Relaxed point defects in Si3Fe2Mn (Cmmm)

Each is one defect in a periodic cell, named by the atoms that it adds and removes. Nearby atoms may have rearranged, and its site needn't be the most stable one. Unless it was free, the lattice is the bulk crystal's, which may come from another functional.

One interstitial H atom (Fe14HMn7Si21, net moment 2.7 μB), relaxed in r2SCAN with the lattice free:
43
Lattice="-0.0098 -11.6895 -0.0087 -1.973 -17.5319 5.4548 -3.8521 35.0593 -8.1632" pbc="T T T"
Mn -3.838 29.207 -6.901
Fe -3.871 21.393 -6.813
Fe -3.861 25.341 -6.81
Si -3.863 15.587 -5.466
Si -3.852 19.456 -5.466
Si -3.791 23.364 -5.436
Fe -3.873 9.698 -4.089
Fe -3.873 13.655 -4.086
Mn -3.854 17.516 -4.104
Mn -1.923 11.678 -4.038
Si -1.945 1.96 -2.721
Si -3.888 3.9 -2.731
Si -5.784 5.832 -2.718
Si -1.999 5.824 -2.728
Si -3.885 7.754 -2.727
Si -1.971 9.609 -2.74
Si -5.821 9.721 -2.735
Si -3.884 11.683 -2.731
Si -5.816 13.634 -2.732
H -1.498 11.281 -2.606
Fe -1.936 -3.909 -1.363
Fe -3.889 1.972 -1.377
Fe -1.931 3.872 -1.366
Fe -3.87 9.7 -1.372
Mn -3.886 5.832 -1.343
Mn -1.97 0.018 -1.196
Si -1.959 -5.86 -0.016
Si -3.895 -3.918 0
Si -1.949 -1.993 -0.002
Si -3.951 -0.023 -0.012
Si -1.939 1.99 0.008
Si -3.891 3.895 0.003
Fe -3.895 -9.752 1.337
Mn -1.955 -11.696 1.435
Fe -1.96 -7.807 1.355
Fe -1.952 -3.896 1.357
Fe -3.889 -1.985 1.353
Si -1.821 -17.503 2.681
Si -1.96 -13.712 2.719
Si -1.948 -9.683 2.725
Mn -1.964 -23.387 3.954
Fe -1.985 -19.49 4.077
Fe -1.965 -15.585 4.081
